Relaxed crystal structures

MgAgAs (F-43m), relaxed in PBEsol:
{"group": "F-43m", "cell": {"a": 6.239}, "sites": [["Mg", "4b", 0.5, 0.5, 0.5], ["Ag", "4a", 0, 0, 0], ["As", "4c", 0.25, 0.25, 0.25]]}

Li5Ag4Sb3 (I-4m2), relaxed in r2SCAN:
{"group": "I-4m2", "cell": {"a": 4.717, "c": 19.935}, "sites": [["Ag", "2a", 0, 0, 0], ["Ag", "2b", 0, 0, 0.5], ["Ag", "4e", 0, 0, 0.1699], ["Li", "4e", 0, 0, 0.3337], ["Sb", "2c", 0, 0.5, 0.25], ["Sb", "4f", 0, 0.5, 0.5864], ["Li", "2d", 0, 0.5, 0.75], ["Li", "4f", 0, 0.5, 0.0804]]}

Li5Ag4Sb3 (P3m1), relaxed in r2SCAN:
{"group": "P3m1", "cell": {"a": 4.708, "c": 11.565}, "sites": [["Sb", "1a", 0, 0, 0], ["Ag", "1a", 0, 0, 0.2511], ["Li", "1a", 0, 0, 0.5026], ["Ag", "1a", 0, 0, 0.7505], ["Sb", "1c", "2/3", "1/3", 0.3241], ["Ag", "1c", "2/3", "1/3", 0.5679], ["Li", "1c", "2/3", "1/3", 0.8173], ["Li", "1c", "2/3", "1/3", 0.072], ["Sb", "1b", "1/3", "2/3", 0.6555], ["Ag", "1b", "1/3", "2/3", 0.9118], ["Li", "1b", "1/3", "2/3", 0.1584], ["Li", "1b", "1/3", "2/3", 0.4087]]}

Li5Ag4Sb3 (P31m), relaxed in r2SCAN:
{"group": "P31m", "cell": {"a": 8.104, "c": 11.783}, "sites": [["Li", "1a", 0, 0, 0.995], ["Li", "2b", "1/3", "2/3", 0.1146], ["Li", "3c", 0.2967, 0, 0.3671], ["Li", "3c", 0.3083, 0, 0.6237], ["Li", "3c", 0.6339, 0, 0.7343], ["Li", "3c", 0.6397, 0, 0.9833], ["Ag", "1a", 0, 0, 0.2397], ["Ag", "1a", 0, 0, 0.7593], ["Ag", "2b", "1/3", "2/3", 0.3559], ["Ag", "2b", "1/3", "2/3", 0.851], ["Ag", "3c", 0.3056, 0, 0.1201], ["Ag", "3c", 0.6422, 0, 0.4852], ["Sb", "1a", 0, 0, 0.5178], ["Sb", "2b", "1/3", "2/3", 0.5935], ["Sb", "3c", 0.3128, 0, 0.8826], ["Sb", "3c", 0.6409, 0, 0.2281]]}

Li5MgAg5Sb4 (Pm), relaxed in r2SCAN:
{"group": "Pm", "cell": {"a": 7.948, "b": 4.768, "c": 8.021, "beta": 103.15}, "sites": [["Ag", "1a", 0.97, 0, 0.99], ["Mg", "1a", 0.5095, 0, 0.5127], ["Li", "1b", 0.5659, 0.5, 0.1339], ["Li", "1b", 0.0334, 0.5, 0.5609], ["Sb", "1a", 0.3735, 0, 0.1483], ["Sb", "1a", 0.8756, 0, 0.6267], ["Sb", "1b", 0.9246, 0.5, 0.1849], ["Sb", "1b", 0.4172, 0.5, 0.7021], ["Ag", "1a", 0.7422, 0, 0.2527], ["Ag", "1a", 0.2363, 0, 0.7613], ["Ag", "1b", 0.3024, 0.5, 0.3369], ["Ag", "1b", 0.8016, 0.5, 0.804], ["Li", "1a", 0.0992, 0, 0.3581], ["Li", "1a", 0.6081, 0, 0.8981], ["Li", "1b", 0.1798, 0.5, 0.9653]]}

Li5Ag4GeSb2 (P3m1), relaxed in r2SCAN:
{"group": "P3m1", "cell": {"a": 4.604, "c": 11.367}, "sites": [["Sb", "1a", 0, 0, 0], ["Ag", "1a", 0, 0, 0.2502], ["Li", "1a", 0, 0, 0.5003], ["Ag", "1a", 0, 0, 0.7334], ["Sb", "1c", "2/3", "1/3", 0.3366], ["Ag", "1c", "2/3", "1/3", 0.5877], ["Li", "1c", "2/3", "1/3", 0.8254], ["Li", "1c", "2/3", "1/3", 0.0797], ["Ge", "1b", "1/3", "2/3", 0.6633], ["Ag", "1b", "1/3", "2/3", 0.902], ["Li", "1b", "1/3", "2/3", 0.1621], ["Li", "1b", "1/3", "2/3", 0.425]]}

Li4Ag3Sb2 (P3m1), relaxed in r2SCAN:
{"group": "P3m1", "cell": {"a": 4.66, "c": 25.918}, "sites": [["Ag", "1a", 0, 0, 0], ["Sb", "1c", "2/3", "1/3", 0.0433], ["Li", "1b", "1/3", "2/3", 0.0674], ["Li", "1a", 0, 0, 0.1102], ["Ag", "1c", "2/3", "1/3", 0.1528], ["Sb", "1b", "1/3", "2/3", 0.1889], ["Li", "1a", 0, 0, 0.2243], ["Li", "1c", "2/3", "1/3", 0.2615], ["Ag", "1b", "1/3", "2/3", 0.2988], ["Sb", "1a", 0, 0, 0.3368], ["Li", "1c", "2/3", "1/3", 0.3727], ["Li", "1b", "1/3", "2/3", 0.4095], ["Ag", "1a", 0, 0, 0.447], ["Sb", "1c", "2/3", "1/3", 0.4841], ["Li", "1b", "1/3", "2/3", 0.5201], ["Li", "1a", 0, 0, 0.5588], ["Ag", "1c", "2/3", "1/3", 0.5946], ["Sb", "1b", "1/3", "2/3", 0.631], ["Li", "1a", 0, 0, 0.6696], ["Li", "1c", "2/3", "1/3", 0.7078], ["Ag", "1b", "1/3", "2/3", 0.7405], ["Sb", "1a", 0, 0, 0.7802], ["Li", "1c", "2/3", "1/3", 0.8207], ["Li", "1b", "1/3", "2/3", 0.8485], ["Ag", "1a", 0, 0, 0.8901], ["Ag", "1c", "2/3", "1/3", 0.9257], ["Ag", "1b", "1/3", "2/3", 0.9488]]}
